Relaxed structures: Pm-3m ZrRh3(110) on Fm-3m Rb2O(110)

3 cells of ZrRh3(110) on 2 of Rb2O(110), with [1-11] along [001]; the film is strained by −1.3% and −1.3% in the plane and +1.1% along its normal. The learned potential PET-MAD placed the film on the substrate, for up to three pairs of terminations. DFT then relaxed up to 6 Å on each side of the interface, with the rest of the substrate held and the rest of the film rigid, and the same atoms of each slab alone.

The interface (16 O, 32 Rb, 45 Rh and 15 Zr atoms), relaxed in r2SCAN+rVV10:
108
Lattice="0 6.7058 0 -9.4834 0 0 0 0 46.08" pbc="T T F"
Rb -9.479 1.752 7.021
Rb -4.737 1.752 7.021
Rb -4.745 4.96 7.021
Rb -0.004 4.96 7.021
O -7.122 3.351 7.385
O -2.38 3.351 7.385
O -4.747 0 9.333
O -0.006 0 9.333
Rb -7.112 1.66 9.521
Rb -2.371 1.66 9.521
Rb -7.115 5.045 9.516
Rb -2.374 5.045 9.516
Rb -4.742 1.676 11.895
Rb 0 1.676 11.895
O -7.113 3.353 11.895
O -2.371 3.353 11.895
Rb -4.742 5.029 11.895
Rb 0 5.029 11.895
O -4.742 0 14.266
O 0 0 14.266
Rb -7.113 1.676 14.266
Rb -2.371 1.676 14.266
Rb -7.113 5.029 14.266
Rb -2.371 5.029 14.266
Rb -4.742 1.676 16.637
Rb 0 1.676 16.637
O -7.113 3.353 16.637
O -2.371 3.353 16.637
Rb -4.742 5.029 16.637
Rb 0 5.029 16.637
O -4.742 0 19.008
O 0 0 19.008
Rb -7.113 1.676 19.008
Rb -2.371 1.676 19.008
Rb -7.113 5.029 19.008
Rb -2.371 5.029 19.008
Rb -4.771 4.815 21.107
Rb -9.429 1.677 21.252
O -7.06 3.247 21.264
O -2.421 3.312 21.296
Rb -4.576 1.544 21.594
Rb -0.353 4.935 21.999
Rb -6.451 3.274 23.836
Rb -1.852 2.315 24.142
Rb -3.724 5.524 24.222
Rb -7.81 0.198 24.38
O -4.547 1.46 24.542
O -1.094 6.194 24.532
Zr -4.487 1.569 26.518
Zr -1.209 6.031 26.5
Rh -9.201 1.656 26.74
Rh -2.868 3.808 26.831
Rh -6.021 5.968 26.752
Zr -7.646 3.821 26.93
Rh -6.8 1.545 27.97
Rh -2.086 1.554 27.982
Rh -5.218 3.789 28.019
Rh -0.535 3.825 28.045
Rh -8.425 6.088 27.988
Rh -3.644 6.056 27.969
Rh -4.453 1.564 29.417
Rh -1.29 6.051 29.42
Zr -9.191 1.58 29.467
Rh -7.609 3.809 29.467
Zr -2.878 3.808 29.501
Zr -6.026 6.041 29.462
Rh -6.813 1.568 30.849
Rh -2.082 1.569 30.843
Rh -3.66 6.048 30.844
Rh -5.246 3.803 30.858
Rh -0.498 3.814 30.861
Rh -8.411 6.049 30.851
Rh -9.193 1.574 32.236
Zr -4.452 1.574 32.236
Zr -7.613 3.809 32.236
Rh -2.871 3.809 32.236
Rh -6.032 6.044 32.236
Zr -1.291 6.044 32.236
Rh -6.822 1.574 33.638
Rh -2.081 1.574 33.638
Rh -5.242 3.809 33.638
Rh -0.5 3.809 33.638
Rh -8.403 6.044 33.638
Rh -3.661 6.044 33.638
Zr -9.193 1.575 35.023
Rh -4.452 1.574 35.018
Rh -7.613 3.809 35.018
Zr -2.871 3.81 35.023
Zr -6.032 6.046 35.023
Rh -1.291 6.044 35.018
Rh -6.818 1.58 36.411
Rh -2.083 1.566 36.411
Rh -5.245 3.802 36.411
Rh -0.495 3.815 36.411
Rh -8.406 6.037 36.411
Rh -3.656 6.05 36.411
Rh -9.192 1.573 37.795
Zr -4.451 1.572 37.828
Zr -7.612 3.808 37.828
Rh -2.87 3.808 37.795
Rh -6.031 6.044 37.795
Zr -1.29 6.043 37.828
Rh -6.838 1.546 39.077
Rh -2.063 1.595 39.074
Rh -5.224 3.831 39.074
Rh -0.515 3.781 39.077
Rh -3.677 6.016 39.077
Rh -8.385 6.066 39.074

The strained slab of Pm-3m ZrRh3(110) alone (45 Rh and 15 Zr atoms), relaxed in r2SCAN+rVV10:
60
Lattice="0 6.7058 0 -9.4834 0 0 0 0 25.6" pbc="T T F"
Rh -9.194 1.569 6.638
Rh -2.872 3.804 6.638
Rh -6.033 6.04 6.638
Zr -4.453 1.569 6.691
Zr -7.614 3.804 6.691
Zr -1.292 6.039 6.691
Rh -6.828 1.562 7.878
Rh -2.078 1.576 7.878
Rh -5.239 3.811 7.878
Rh -0.505 3.797 7.878
Rh -8.4 6.046 7.878
Rh -3.667 6.033 7.878
Rh -4.453 1.569 9.307
Rh -7.614 3.804 9.307
Rh -1.292 6.039 9.307
Zr -9.195 1.569 9.357
Zr -2.872 3.804 9.357
Zr -6.033 6.04 9.357
Rh -6.818 1.572 10.746
Rh -2.087 1.566 10.746
Rh -5.248 3.802 10.746
Rh -0.496 3.808 10.746
Rh -8.409 6.037 10.746
Rh -3.657 6.043 10.746
Rh -9.194 1.57 12.13
Zr -4.452 1.57 12.13
Zr -7.614 3.805 12.13
Rh -2.872 3.805 12.13
Rh -6.033 6.04 12.13
Zr -1.291 6.04 12.13
Rh -6.823 1.57 13.532
Rh -2.082 1.57 13.532
Rh -5.243 3.805 13.532
Rh -0.501 3.805 13.532
Rh -8.404 6.04 13.532
Rh -3.662 6.04 13.532
Zr -9.194 1.571 14.916
Rh -4.452 1.57 14.911
Rh -7.614 3.805 14.911
Zr -2.872 3.807 14.916
Zr -6.033 6.042 14.916
Rh -1.291 6.04 14.911
Rh -6.819 1.576 16.305
Rh -2.084 1.562 16.304
Rh -5.245 3.798 16.304
Rh -0.496 3.811 16.305
Rh -8.407 6.033 16.304
Rh -3.657 6.047 16.305
Rh -9.193 1.569 17.688
Zr -4.452 1.569 17.721
Zr -7.613 3.804 17.721
Rh -2.871 3.805 17.688
Rh -6.032 6.04 17.688
Zr -1.291 6.039 17.721
Rh -6.838 1.542 18.97
Rh -2.064 1.592 18.968
Rh -5.225 3.827 18.968
Rh -0.516 3.777 18.97
Rh -3.677 6.012 18.97
Rh -8.386 6.062 18.968

The interface (16 O, 32 Rb, 45 Rh and 15 Zr atoms), relaxed in r2SCAN+rVV10:
108
Lattice="0 6.7058 0 -9.4834 0 0 0 0 44.8" pbc="T T F"
Rb -9.479 1.752 6.646
Rb -4.737 1.752 6.646
Rb -4.745 4.96 6.647
Rb -0.004 4.96 6.647
O -7.122 3.351 7.011
O -2.38 3.351 7.011
O -4.747 0 8.959
O -0.006 0 8.959
Rb -7.112 1.66 9.146
Rb -2.371 1.66 9.146
Rb -7.115 5.045 9.142
Rb -2.374 5.045 9.142
Rb -4.742 1.676 11.521
Rb 0 1.676 11.521
O -7.113 3.353 11.521
O -2.371 3.353 11.521
Rb -4.742 5.029 11.521
Rb 0 5.029 11.521
O -4.742 0 13.892
O 0 0 13.892
Rb -7.113 1.676 13.892
Rb -2.371 1.676 13.892
Rb -7.113 5.029 13.892
Rb -2.371 5.029 13.892
Rb -4.742 1.676 16.262
Rb 0 1.676 16.262
O -7.113 3.353 16.262
O -2.371 3.353 16.262
Rb -4.742 5.029 16.262
Rb 0 5.029 16.262
O -4.742 0 18.633
O 0 0 18.633
Rb -7.113 1.676 18.633
Rb -2.371 1.676 18.633
Rb -7.113 5.029 18.633
Rb -2.371 5.029 18.633
O -7.114 3.344 20.939
O -2.372 3.342 20.936
Rb -9.408 1.692 21.007
Rb -4.656 1.68 21.016
Rb -4.822 4.997 21.015
Rb -0.084 5.008 21.022
Rb -6.927 1.621 23.346
Rb -2.174 1.597 23.358
Rb -7.299 5.016 23.353
Rb -2.569 5.038 23.361
O -9.445 0.002 23.526
O -4.777 6.646 23.527
Rh -4.742 0.031 25.505
Rh -9.474 6.614 25.505
Rh -7.937 2.263 25.865
Rh -3.24 2.262 25.888
Rh -6.273 4.372 25.863
Rh -1.488 4.38 25.889
Zr -7.106 6.671 27.037
Rh -2.366 6.673 26.988
Zr -0.778 2.133 27.09
Rh -5.539 2.163 27.102
Rh -8.673 4.475 27.101
Zr -3.953 4.508 27.09
Rh -7.901 2.197 28.516
Rh -3.157 2.209 28.509
Rh -6.312 4.443 28.516
Rh -1.573 4.431 28.509
Rh -9.475 6.675 28.459
Rh -4.737 6.671 28.461
Zr -2.364 6.674 29.847
Zr -5.521 2.196 29.881
Rh -0.787 2.198 29.874
Zr -8.692 4.446 29.881
Rh -3.942 4.442 29.874
Rh -7.106 6.673 29.853
Rh -7.897 2.203 31.264
Rh -3.155 2.203 31.264
Rh -6.316 4.438 31.264
Rh -1.575 4.438 31.264
Rh -9.477 6.673 31.264
Rh -4.736 6.673 31.264
Rh -5.526 2.203 32.666
Zr -0.784 2.203 32.666
Rh -8.687 4.438 32.666
Zr -3.945 4.438 32.666
Zr -7.106 6.673 32.666
Rh -2.365 6.673 32.666
Rh -7.899 2.198 34.054
Rh -3.153 2.204 34.053
Rh -6.314 4.439 34.053
Rh -1.576 4.433 34.054
Rh -9.475 6.675 34.053
Rh -4.738 6.669 34.054
Zr -5.526 2.203 35.441
Zr -8.687 4.438 35.441
Zr -2.365 6.673 35.441
Rh -0.784 2.201 35.474
Rh -3.946 4.436 35.474
Rh -7.107 6.672 35.474
Rh -7.896 2.2 36.882
Rh -3.158 2.196 36.885
Rh -6.319 4.432 36.885
Rh -1.574 4.435 36.882
Rh -9.48 6.667 36.885
Rh -4.735 6.67 36.882
Zr -0.783 2.198 38.094
Zr -3.944 4.433 38.094
Zr -7.105 6.668 38.094
Rh -5.528 2.197 38.164
Rh -8.689 4.432 38.164
Rh -2.367 6.667 38.164

The strained slab of Pm-3m ZrRh3(110) alone (45 Rh and 15 Zr atoms), relaxed in r2SCAN+rVV10:
60
Lattice="0 6.7058 0 -9.4834 0 0 0 0 25.6" pbc="T T F"
Rh -7.894 2.208 6.627
Rh -3.157 2.194 6.627
Rh -6.318 4.429 6.627
Rh -1.572 4.444 6.627
Rh -9.479 6.664 6.627
Rh -4.733 6.679 6.627
Rh -5.526 2.201 7.882
Zr -0.784 2.201 7.887
Rh -8.687 4.436 7.882
Zr -3.945 4.436 7.887
Zr -7.106 6.671 7.887
Rh -2.365 6.671 7.882
Rh -7.9 2.193 9.297
Rh -3.151 2.209 9.297
Rh -6.312 4.444 9.296
Rh -1.578 4.429 9.296
Rh -9.474 6.679 9.296
Rh -4.739 6.664 9.296
Zr -5.526 2.201 10.678
Rh -0.784 2.201 10.676
Zr -8.687 4.437 10.678
Rh -3.945 4.436 10.676
Rh -7.106 6.672 10.676
Zr -2.365 6.672 10.678
Rh -7.897 2.202 12.07
Rh -3.155 2.202 12.07
Rh -6.316 4.437 12.07
Rh -1.574 4.437 12.07
Rh -9.477 6.672 12.07
Rh -4.736 6.672 12.07
Rh -5.526 2.202 13.471
Zr -0.784 2.202 13.471
Rh -8.687 4.437 13.471
Zr -3.945 4.437 13.471
Zr -7.106 6.672 13.471
Rh -2.365 6.672 13.471
Rh -7.899 2.197 14.86
Rh -3.153 2.203 14.859
Rh -6.314 4.438 14.859
Rh -1.576 4.432 14.86
Rh -9.475 6.673 14.859
Rh -4.738 6.668 14.86
Zr -5.526 2.201 16.247
Zr -8.687 4.437 16.247
Zr -2.364 6.672 16.247
Rh -0.784 2.2 16.28
Rh -3.945 4.435 16.28
Rh -7.107 6.67 16.28
Rh -7.896 2.199 17.688
Rh -3.158 2.195 17.691
Rh -6.319 4.431 17.691
Rh -1.574 4.434 17.688
Rh -9.48 6.666 17.691
Rh -4.735 6.669 17.688
Zr -0.783 2.197 18.9
Zr -3.944 4.432 18.9
Zr -7.105 6.667 18.9
Rh -5.528 2.196 18.97
Rh -8.689 4.431 18.97
Rh -2.367 6.666 18.97
